Relaxed structures: Pcca BiGaO3(100) on I-42m Zr3GeO8(001)

1 cell of BiGaO3(100) on 2 of Zr3GeO8(001), with [010] along [100]; the film is strained by +1.4% and −2.6% in the plane and +1.3% along its normal. The learned potential PET-MAD placed the film on the substrate, for up to three pairs of terminations. DFT then relaxed up to 6 Å on each side of the interface, with the rest of the substrate held and the rest of the film rigid, and the same atoms of each slab alone.

The interface (14 Bi, 14 Ga, 8 Ge, 106 O and 24 Zr atoms), relaxed in r2SCAN+rVV10:
166
Lattice="5.0088 0 0 0 10.0177 0 0 0 53.76" pbc="T T F"
O 1.334 1.342 7.053
O 3.663 3.671 7.052
O 1.334 6.351 7.053
O 3.663 8.68 7.052
Ge 2.499 2.505 7.758
Ge 2.499 7.514 7.758
Zr 5.003 0.002 7.989
Zr 5.003 5.011 7.989
O 3.58 1.425 8.72
O 1.418 3.585 8.721
O 3.58 6.434 8.72
O 1.418 8.594 8.721
O 0.961 0.966 9.655
O 4.038 4.044 9.654
O 0.961 5.975 9.655
O 4.038 9.053 9.654
Zr 2.501 0.003 10.545
Zr 5.007 2.507 10.545
Zr 2.501 5.012 10.545
Zr 5.007 7.516 10.545
O 3.478 1.532 11.475
O 1.53 3.48 11.474
O 3.478 6.541 11.475
O 1.53 8.489 11.474
O 1.069 1.069 12.237
O 3.94 3.94 12.237
O 1.069 6.078 12.237
O 3.94 8.949 12.237
Ge 0 0 13.174
Zr 2.504 2.504 13.174
Ge 0 5.009 13.174
Zr 2.504 7.513 13.174
O 3.94 1.069 14.111
O 1.069 3.94 14.111
O 3.94 6.078 14.111
O 1.069 8.949 14.111
O 1.519 1.519 14.836
O 3.49 3.49 14.836
O 1.519 6.528 14.836
O 3.49 8.499 14.836
Zr 2.504 0 15.788
Zr 0 2.504 15.788
Zr 2.504 5.009 15.788
Zr 0 7.513 15.788
O 4.023 0.986 16.74
O 0.986 4.023 16.74
O 4.023 5.994 16.74
O 0.986 9.032 16.74
O 1.435 1.435 17.465
O 3.573 3.573 17.465
O 1.435 6.444 17.465
O 3.573 8.582 17.465
Zr 0 0 18.401
Ge 2.504 2.504 18.401
Zr 0 5.009 18.401
Ge 2.504 7.513 18.401
O 3.573 1.435 19.338
O 1.435 3.573 19.338
O 3.573 6.444 19.338
O 1.435 8.582 19.338
O 0.986 0.986 20.063
O 4.023 4.023 20.063
O 0.986 5.994 20.063
O 4.023 9.032 20.063
Zr 2.504 0 21.015
Zr 0 2.504 21.015
Zr 2.504 5.009 21.015
Zr 0 7.513 21.015
O 1.521 8.489 21.95
O 3.488 1.52 21.96
O 1.529 3.491 21.975
O 3.501 6.517 21.973
O 1.056 1.068 22.689
O 3.972 3.92 22.718
O 1.096 6.075 22.712
O 3.918 8.945 22.67
Ge 4.967 0.021 23.607
Ge 0.064 4.966 23.622
Zr 2.49 7.541 23.622
Zr 2.532 2.47 23.66
O 3.852 1.008 24.54
O 0.975 8.886 24.484
O 1.16 3.958 24.588
O 4.015 6.074 24.555
O 1.473 1.507 25.269
O 3.612 3.463 25.337
O 3.398 8.546 25.316
O 1.598 6.545 25.375
Zr 4.994 7.585 26.051
Zr 2.767 5.059 26.204
Zr 2.55 0.124 26.362
Zr 0.232 2.679 26.387
O 0.883 8.989 27.146
O 4.111 1.174 27.178
O 1.205 4.327 27.215
O 3.923 6.348 27.248
O 1.585 1.621 27.825
O 3.834 3.704 28.052
O 3.172 9.113 28.204
Bi 0.068 0.074 28.856
Ga 2.678 2.582 28.975
Bi 0.168 5.153 29.058
Ga 2.921 7.995 29.631
O 1.428 3.557 29.926
O 4.737 7.933 29.902
O 3.498 1.535 30.317
O 2.25 6.417 30.3
O 2.053 9.127 30.91
O 4.201 4.449 30.983
Ga 3.041 0.422 31.776
Bi 0.416 2.875 31.751
Ga 2.892 5.424 31.77
Bi 0.564 7.756 31.87
O 4.555 9.614 32.456
O 1.585 4.487 32.639
O 3.595 6.531 33.113
O 2.368 1.445 33.173
O 4.351 3.517 33.678
O 1.669 8.524 33.679
Bi 0.511 0.135 34.53
Ga 3.012 2.593 34.533
Bi 0.506 5.145 34.532
Ga 3.012 7.602 34.53
O 1.657 3.504 35.377
O 4.362 8.517 35.379
O 3.714 1.533 35.907
O 2.312 6.538 35.901
O 4.353 4.552 36.42
O 1.668 9.564 36.42
Ga 3.012 0.466 37.274
Bi 0.503 2.924 37.274
Ga 3.011 5.474 37.274
Bi 0.507 7.934 37.273
O 1.657 4.564 38.122
O 4.363 9.57 38.121
O 2.311 1.527 38.648
O 3.713 6.542 38.64
O 4.351 3.517 39.163
O 1.669 8.524 39.164
Bi 0.511 0.135 40.015
Ga 3.012 2.593 40.018
Bi 0.506 5.145 40.016
Ga 3.012 7.602 40.015
O 1.657 3.504 40.862
O 4.362 8.517 40.864
O 3.746 1.415 41.256
O 2.267 6.55 41.348
O 4.395 4.6 41.945
O 1.459 9.73 42.04
Ga 2.964 0.549 42.688
Ga 3.05 5.561 42.714
Bi 0.564 2.933 42.827
Bi 0.443 8.004 42.824
O 1.715 4.654 43.61
O 3.958 9.348 43.647
O 2.505 1.918 43.82
O 3.605 6.679 44.067
O 4.659 3.597 44.824
O 1.356 8.691 44.92
Ga 3.135 8.236 44.953
Ga 3.323 2.428 45.403
Bi 1.054 4.907 45.631
O 4.066 0.981 46.19
O 2.207 3.437 46.424
O 3.952 8.184 46.567
Bi 0.428 9.586 46.696

The strained slab of Pcca BiGaO3(100) alone (14 Bi, 14 Ga and 42 O atoms), relaxed in r2SCAN+rVV10:
70
Lattice="5.0088 0 0 0 10.0177 0 0 0 32" pbc="T T F"
Bi 0.589 9.594 6.599
O 2.08 8.197 6.709
O 3.841 3.438 6.878
O 1.954 0.99 7.102
Bi 4.982 4.92 7.674
Ga 2.706 2.433 7.881
Ga 2.885 8.215 8.329
O 4.672 8.656 8.356
O 1.381 3.605 8.476
O 2.415 6.646 9.182
O 3.523 1.908 9.459
O 2.068 9.337 9.628
O 4.322 4.653 9.682
Bi 0.455 2.934 10.468
Bi 0.567 8.003 10.456
Ga 3.055 0.541 10.585
Ga 2.973 5.556 10.559
O 4.567 9.731 11.221
O 1.639 4.591 11.342
O 3.748 6.565 11.908
O 2.288 1.407 12.02
O 4.351 3.512 12.408
O 1.668 8.518 12.409
Bi 0.51 0.129 13.261
Ga 3.012 2.587 13.264
Bi 0.505 5.139 13.262
Ga 3.011 7.596 13.261
O 1.656 3.498 14.108
O 4.361 8.511 14.11
O 3.713 1.528 14.638
O 2.312 6.532 14.631
O 4.352 4.546 15.151
O 1.668 9.559 15.151
Ga 3.011 0.461 16.005
Bi 0.502 2.918 16.004
Ga 3.01 5.469 16.004
Bi 0.506 7.928 16.003
O 1.657 4.559 16.853
O 4.362 9.564 16.852
O 2.31 1.521 17.379
O 3.712 6.537 17.371
O 4.351 3.512 17.893
O 1.668 8.518 17.894
Bi 0.51 0.129 18.745
Ga 3.012 2.587 18.748
Bi 0.505 5.139 18.747
Ga 3.011 7.596 18.746
O 1.656 3.498 19.593
O 4.361 8.511 19.595
O 3.746 1.409 19.987
O 2.266 6.544 20.079
O 4.394 4.594 20.676
O 1.459 9.725 20.771
Ga 2.964 0.543 21.419
Ga 3.049 5.556 21.445
Bi 0.563 2.927 21.557
Bi 0.442 7.998 21.555
O 1.714 4.648 22.341
O 3.957 9.342 22.377
O 2.505 1.913 22.55
O 3.604 6.673 22.798
O 4.658 3.591 23.555
Ga 3.134 8.23 23.684
O 1.355 8.685 23.651
Ga 3.322 2.422 24.134
Bi 1.053 4.901 24.362
O 4.065 0.975 24.92
O 2.206 3.431 25.154
O 3.951 8.178 25.297
Bi 0.427 9.581 25.427

The interface (14 Bi, 14 Ga, 8 Ge, 106 O and 24 Zr atoms), relaxed in r2SCAN+rVV10:
166
Lattice="5.0088 0 0 0 10.0177 0 0 0 53.76" pbc="T T F"
O 1.163 1.177 7.187
O 3.839 3.853 7.188
O 1.163 6.186 7.187
O 3.839 8.861 7.188
Zr 2.498 0.009 8.145
Zr 5.004 2.514 8.146
Zr 2.498 5.018 8.145
Zr 5.004 7.523 8.146
O 3.505 1.508 9.037
O 1.502 3.511 9.036
O 3.505 6.516 9.037
O 1.502 8.52 9.036
O 1.074 1.077 9.863
O 3.936 3.934 9.863
O 1.074 6.085 9.863
O 3.936 8.943 9.863
Zr 2.503 2.506 10.75
Zr 2.503 7.514 10.75
Ge 0 0 10.774
Ge 0 5.009 10.774
O 3.93 1.078 11.686
O 1.079 3.932 11.686
O 3.93 6.087 11.686
O 1.079 8.941 11.686
O 1.519 1.519 12.429
O 3.49 3.49 12.429
O 1.519 6.528 12.429
O 3.49 8.499 12.429
Zr 2.504 0 13.381
Zr 0 2.504 13.381
Zr 2.504 5.009 13.381
Zr 0 7.513 13.381
O 4.023 0.986 14.332
O 0.986 4.023 14.332
O 4.023 5.994 14.332
O 0.986 9.032 14.332
O 1.435 1.435 15.057
O 3.573 3.573 15.057
O 1.435 6.444 15.057
O 3.573 8.582 15.057
Zr 0 0 15.994
Ge 2.504 2.504 15.994
Zr 0 5.009 15.994
Ge 2.504 7.513 15.994
O 3.573 1.435 16.931
O 1.435 3.573 16.931
O 3.573 6.444 16.931
O 1.435 8.582 16.931
O 0.986 0.986 17.656
O 4.023 4.023 17.656
O 0.986 5.994 17.656
O 4.023 9.032 17.656
Zr 2.504 0 18.608
Zr 0 2.504 18.608
Zr 2.504 5.009 18.608
Zr 0 7.513 18.608
O 3.49 1.519 19.56
O 1.519 3.49 19.56
O 3.49 6.528 19.56
O 1.519 8.499 19.56
O 1.069 1.069 20.285
O 3.94 3.94 20.285
O 1.069 6.078 20.285
O 3.94 8.949 20.285
Ge 0 0 21.222
Zr 2.504 2.504 21.222
Ge 0 5.009 21.222
Zr 2.504 7.513 21.222
O 3.943 6.084 22.139
O 1.041 8.923 22.149
O 3.963 1.085 22.158
O 1.038 3.912 22.155
O 1.521 1.482 22.842
O 1.513 6.508 22.863
O 3.454 8.513 22.901
O 3.436 3.473 22.98
Zr 0.03 2.462 23.782
Zr 0.007 7.519 23.778
Zr 2.457 5.006 23.902
Zr 2.476 10.008 23.886
O 3.968 6.084 24.738
O 3.934 1.093 24.813
O 0.82 4.056 24.787
O 0.85 9.103 24.767
O 1.366 1.502 25.446
O 1.377 6.479 25.446
O 3.378 8.717 25.577
O 3.255 3.887 25.811
Zr 4.961 5.148 26.435
Zr 4.9 0.065 26.46
Ge 2.261 2.582 26.524
Ge 2.4 7.523 26.463
O 3.619 6.556 27.282
O 1.183 8.461 27.349
O 3.587 1.75 27.363
O 1.03 3.468 27.475
O 1.097 0.93 27.946
O 1.118 5.843 28.017
O 3.824 9.344 28.221
Ga 2.314 0.035 28.991
Bi 4.928 7.581 29.038
Bi 4.784 2.417 29.073
O 3.828 4.453 29.281
Ga 2.101 5.009 29.31
O 1.293 9.011 30.123
O 2.858 1.338 30.274
O 1.307 3.73 30.616
O 1.716 6.31 30.62
O 3.861 8.324 31.043
Ga 2.348 2.512 31.615
Bi 4.834 5.131 31.64
Bi 4.912 0.003 31.661
Ga 2.324 7.662 31.723
O 3.87 3.299 32.287
O 1.107 8.612 32.724
O 1.607 1.632 33.062
O 3.078 6.527 33.08
O 0.963 4.584 33.549
O 3.645 9.59 33.548
Ga 2.307 0.497 34.403
Bi 4.814 2.955 34.4
Ga 2.306 5.506 34.401
Bi 4.809 7.963 34.402
O 3.656 4.591 35.25
O 0.951 9.604 35.248
O 3.008 1.557 35.777
O 1.607 6.57 35.771
O 0.963 3.543 36.29
O 3.647 8.556 36.29
Bi 4.806 0.166 37.144
Ga 2.306 2.624 37.145
Bi 4.81 5.173 37.143
Ga 2.305 7.633 37.144
O 3.657 3.538 37.991
O 0.952 8.543 37.992
O 1.605 1.563 38.518
O 3.007 6.565 38.51
O 0.963 4.584 39.034
O 3.645 9.59 39.033
Ga 2.307 0.497 39.888
Bi 4.814 2.955 39.885
Ga 2.306 5.506 39.885
Bi 4.809 7.963 39.886
O 3.656 4.591 40.734
O 0.951 9.604 40.733
O 3.04 1.675 41.127
O 1.561 6.558 41.218
O 3.689 8.508 41.815
O 0.753 3.377 41.911
Ga 2.259 2.541 42.559
Ga 2.344 7.546 42.584
Bi 4.867 0.157 42.697
Bi 4.746 5.103 42.694
O 3.252 3.759 43.517
O 1.009 8.454 43.48
O 1.8 1.172 43.69
O 2.899 6.429 43.937
O 3.953 9.511 44.695
O 0.65 4.417 44.79
Ga 2.429 4.872 44.823
Ga 2.617 0.662 45.273
Bi 0.348 8.201 45.501
O 3.36 2.109 46.06
O 1.501 9.671 46.294
O 3.246 4.924 46.437
Bi 4.731 3.521 46.566
